Relaxed structures from a DFT study of the step Si-H* + HfCp(NMe2)3 → Si-Hf(C5H5)(NMe2)2* + HNMe2 on Si(100)-(2×1), with one H on each dimer atom

They can include metastable forms, forms that only their symmetry keeps from distorting, and reference structures, such as a clean host or a free molecule. Many lattices were held, and may come from another functional. Learned potentials proposed many of the starting structures, and made any amorphous part.

A slab (9 C, 40 H, 1 Hf, 2 N and 56 Si atoms), relaxed in r2SCAN+rVV10 with the first 32 atoms held:
108
Lattice="10.8715 0 0 0 10.8715 0 0 0 24" pbc="T T F"
H 0.806 0.806 4.755
H 6.239 0.804 4.75
H 1.912 1.912 4.755
H 7.35 1.914 4.75
H 3.524 3.524 4.755
H 8.957 3.522 4.75
H 4.63 4.63 4.755
H 10.068 4.632 4.75
H 0.804 6.239 4.75
H 6.242 6.242 4.755
H 7.348 7.348 4.755
H 1.914 7.35 4.75
H 3.522 8.957 4.75
H 8.959 8.959 4.755
H 4.632 10.068 4.75
H 10.066 10.066 4.755
Si 0 0 5.678
Si 5.436 0 5.678
Si 2.718 2.718 5.678
Si 8.154 2.718 5.678
Si 0 5.436 5.678
Si 5.436 5.436 5.678
Si 2.718 8.154 5.678
Si 8.154 8.154 5.678
Si 4.077 1.359 7.037
Si 9.513 1.359 7.037
Si 1.359 4.077 7.037
Si 6.795 4.077 7.037
Si 4.077 6.795 7.037
Si 9.513 6.795 7.037
Si 1.359 9.513 7.037
Si 6.795 9.513 7.037
Si 8.132 0.025 8.392
Si 5.465 2.688 8.389
Si 10.847 2.74 8.393
Si 8.177 5.412 8.395
Si 2.694 5.46 8.388
Si 0.018 8.135 8.39
Si 5.41 8.178 8.391
Si 2.742 10.849 8.395
Si 4.079 4.072 9.649
Si 1.351 1.354 9.668
Si 6.796 6.803 9.663
Si 9.512 9.518 9.669
Si 6.802 1.36 9.837
Si 9.508 4.068 9.836
Si 1.354 6.796 9.821
Si 4.083 9.517 9.836
Si 10.861 0.004 10.995
Si 2.719 2.72 10.962
Si 5.438 5.428 10.96
Si 8.14 8.174 10.982
Si 10.864 5.44 11.22
Si 2.706 8.16 11.216
Si 5.457 10.867 11.241
Si 8.166 2.701 11.253
Si 4.005 1.437 12.449
Si 1.43 4 12.449
Si 4.142 6.716 12.426
Si 9.432 6.887 12.448
Si 9.568 1.238 12.518
Si 6.722 4.155 12.466
Si 6.912 9.47 12.513
Si 1.272 9.581 12.475
Si 5.923 7.646 13.633
Si 2.224 0.505 13.665
Si 0.52 2.203 13.664
Si 4.906 3.245 13.657
Si 3.21 4.944 13.66
Si 7.635 5.969 13.658
Si 10.329 8.678 13.682
Si 8.624 10.399 13.882
H 5.493 7.924 15.034
H 10.759 8.177 15.021
H 2.626 0.153 15.063
H 0.22 2.581 15.075
H 5.258 2.894 15.065
H 2.844 5.322 15.059
H 7.987 5.655 15.075
H 7.662 2.413 15.334
H 9.003 3.548 15.394
H 5.522 10.191 15.415
C 8.347 2.93 16.025
H 0.878 9.566 16.439
C 5.962 10.347 16.389
H 0.259 0.349 16.459
Hf 8.392 0.112 16.595
H 7.74 3.607 16.65
H 5.65 1.655 16.72
N 9.114 1.984 16.809
H 6.677 8.311 16.953
C 0.302 10.287 17.033
C 6.014 0.706 17.088
H 10.738 3.264 17.221
C 6.554 9.354 17.211
N 9.834 9.776 17.319
H 10.507 7.789 17.427
C 10.003 2.632 17.742
C 9.917 8.51 18.012
H 0.861 10.487 17.96
H 8.927 8.082 18.168
C 6.655 0.484 18.327
H 10.549 1.891 18.331
H 9.449 3.283 18.438
C 6.986 9.978 18.403
H 10.412 8.618 18.99
H 6.86 1.232 19.08
H 7.49 9.5 19.23

A slab (9 C, 40 H, 1 Hf, 2 N and 56 Si atoms), relaxed in rev-vdW-DF2 with the first 32 atoms held:
108
Lattice="10.8715 0 0 0 10.8715 0 0 0 24" pbc="T T F"
H 0.806 0.806 4.755
H 6.239 0.804 4.75
H 1.912 1.912 4.755
H 7.35 1.914 4.75
H 3.524 3.524 4.755
H 8.957 3.522 4.75
H 4.63 4.63 4.755
H 10.068 4.632 4.75
H 0.804 6.239 4.75
H 6.242 6.242 4.755
H 7.348 7.348 4.755
H 1.914 7.35 4.75
H 3.522 8.957 4.75
H 8.959 8.959 4.755
H 4.632 10.068 4.75
H 10.066 10.066 4.755
Si 0 0 5.678
Si 5.436 0 5.678
Si 2.718 2.718 5.678
Si 8.154 2.718 5.678
Si 0 5.436 5.678
Si 5.436 5.436 5.678
Si 2.718 8.154 5.678
Si 8.154 8.154 5.678
Si 4.077 1.359 7.037
Si 9.513 1.359 7.037
Si 1.359 4.077 7.037
Si 6.795 4.077 7.037
Si 4.077 6.795 7.037
Si 9.513 6.795 7.037
Si 1.359 9.513 7.037
Si 6.795 9.513 7.037
Si 8.132 0.024 8.404
Si 5.466 2.688 8.399
Si 10.848 2.74 8.404
Si 8.176 5.413 8.408
Si 2.695 5.46 8.399
Si 0.017 8.135 8.402
Si 5.411 8.178 8.402
Si 2.741 10.85 8.407
Si 1.351 1.354 9.693
Si 4.081 4.071 9.67
Si 6.796 6.804 9.688
Si 9.512 9.518 9.692
Si 1.353 6.796 9.84
Si 6.803 1.36 9.856
Si 9.507 4.067 9.855
Si 4.085 9.518 9.855
Si 10.862 0.003 11.031
Si 2.72 2.721 10.995
Si 5.44 5.426 10.993
Si 8.139 8.177 11.019
Si 10.863 5.44 11.246
Si 2.706 8.161 11.241
Si 8.168 2.698 11.283
Si 5.46 10.867 11.27
Si 4.009 1.435 12.488
Si 1.428 4.003 12.488
Si 6.725 4.152 12.507
Si 4.139 6.717 12.463
Si 9.436 6.887 12.489
Si 1.276 9.577 12.516
Si 9.565 1.234 12.565
Si 6.914 9.477 12.561
Si 2.23 0.501 13.716
Si 0.52 2.204 13.714
Si 4.907 3.246 13.708
Si 3.204 4.951 13.712
Si 7.638 5.968 13.707
Si 5.919 7.648 13.682
Si 10.333 8.675 13.735
Si 8.622 10.404 13.955
H 2.642 0.141 15.123
H 0.223 2.594 15.135
H 5.262 2.888 15.127
H 2.832 5.337 15.121
H 7.998 5.655 15.137
H 5.478 7.918 15.093
H 10.78 8.159 15.079
H 7.668 2.418 15.404
H 9.017 3.566 15.468
H 5.51 10.187 15.474
C 8.355 2.942 16.103
H 0.895 9.548 16.536
C 5.955 10.348 16.454
H 0.274 0.346 16.56
Hf 8.388 0.118 16.672
H 7.741 3.623 16.731
H 5.634 1.668 16.777
N 9.124 1.995 16.892
H 6.665 8.301 17.031
C 0.305 10.272 17.131
C 6.002 0.714 17.152
H 10.756 3.28 17.312
C 6.543 9.354 17.286
N 9.828 9.761 17.393
H 10.482 7.755 17.48
C 10.008 2.647 17.834
C 9.894 8.483 18.075
H 0.855 10.462 18.076
H 8.893 8.059 18.228
C 6.642 0.497 18.399
H 10.551 1.904 18.438
H 9.444 3.309 18.525
C 6.975 9.986 18.481
H 10.393 8.577 19.063
H 6.842 1.252 19.158
H 7.476 9.506 19.32

A slab (9 C, 40 H, 1 Hf, 2 N and 56 Si atoms), relaxed in PBEsol with the first 32 atoms held:
108
Lattice="10.8715 0 0 0 10.8715 0 0 0 24" pbc="T T F"
H 0.806 0.806 4.755
H 6.239 0.804 4.75
H 1.912 1.912 4.755
H 7.35 1.914 4.75
H 3.524 3.524 4.755
H 8.957 3.522 4.75
H 4.63 4.63 4.755
H 10.068 4.632 4.75
H 0.804 6.239 4.75
H 6.242 6.242 4.755
H 7.348 7.348 4.755
H 1.914 7.35 4.75
H 3.522 8.957 4.75
H 8.959 8.959 4.755
H 4.632 10.068 4.75
H 10.066 10.066 4.755
Si 0 0 5.678
Si 5.436 0 5.678
Si 2.718 2.718 5.678
Si 8.154 2.718 5.678
Si 0 5.436 5.678
Si 5.436 5.436 5.678
Si 2.718 8.154 5.678
Si 8.154 8.154 5.678
Si 4.077 1.359 7.037
Si 9.513 1.359 7.037
Si 1.359 4.077 7.037
Si 6.795 4.077 7.037
Si 4.077 6.795 7.037
Si 9.513 6.795 7.037
Si 1.359 9.513 7.037
Si 6.795 9.513 7.037
Si 8.13 0.025 8.391
Si 5.467 2.686 8.388
Si 10.847 2.742 8.392
Si 8.178 5.412 8.396
Si 2.693 5.461 8.386
Si 0.019 8.133 8.39
Si 5.409 8.18 8.39
Si 2.744 10.848 8.396
Si 4.078 4.071 9.645
Si 1.351 1.353 9.666
Si 6.796 6.806 9.664
Si 9.51 9.516 9.666
Si 6.8 1.357 9.836
Si 9.509 4.069 9.836
Si 1.356 6.797 9.821
Si 4.085 9.517 9.838
Si 10.859 0.002 10.992
Si 2.718 2.72 10.962
Si 5.437 5.429 10.957
Si 8.139 8.177 10.988
Si 8.168 2.695 11.244
Si 10.867 5.441 11.217
Si 2.706 8.16 11.216
Si 5.461 10.862 11.245
Si 4.005 1.433 12.445
Si 1.43 4.002 12.447
Si 6.723 4.148 12.449
Si 4.145 6.717 12.427
Si 9.437 6.888 12.447
Si 9.561 1.23 12.512
Si 6.922 9.475 12.526
Si 1.268 9.578 12.47
Si 4.909 3.244 13.643
Si 7.639 5.957 13.641
Si 5.937 7.636 13.63
Si 2.213 0.508 13.654
Si 0.512 2.2 13.65
Si 3.218 4.939 13.653
Si 10.32 8.689 13.679
Si 8.627 10.41 13.906
H 10.759 8.185 15.033
H 2.608 0.155 15.068
H 0.198 2.57 15.079
H 5.273 2.893 15.066
H 2.855 5.312 15.069
H 7.992 5.62 15.069
H 5.523 7.899 15.055
H 9.018 3.542 15.431
H 5.617 10.082 15.399
H 7.652 2.415 15.458
C 8.386 2.935 16.115
H 0.205 0.32 16.414
H 0.832 9.523 16.401
C 6.037 10.295 16.383
Hf 8.429 0.129 16.622
H 5.665 1.618 16.608
H 7.816 3.636 16.764
N 9.179 1.991 16.868
C 6.049 0.686 17.03
H 6.782 8.29 17.041
C 0.272 10.259 17.014
H 10.839 3.258 17.19
C 6.631 9.349 17.259
N 9.824 9.757 17.367
H 10.458 7.755 17.495
C 10.115 2.63 17.753
H 0.878 10.486 17.918
C 9.922 8.52 18.095
C 6.671 0.532 18.293
H 10.687 1.882 18.327
H 8.926 8.118 18.339
C 7.033 10.035 18.432
H 9.599 3.299 18.477
H 6.842 1.321 19.026
H 10.492 8.648 19.041
H 7.536 9.598 19.295
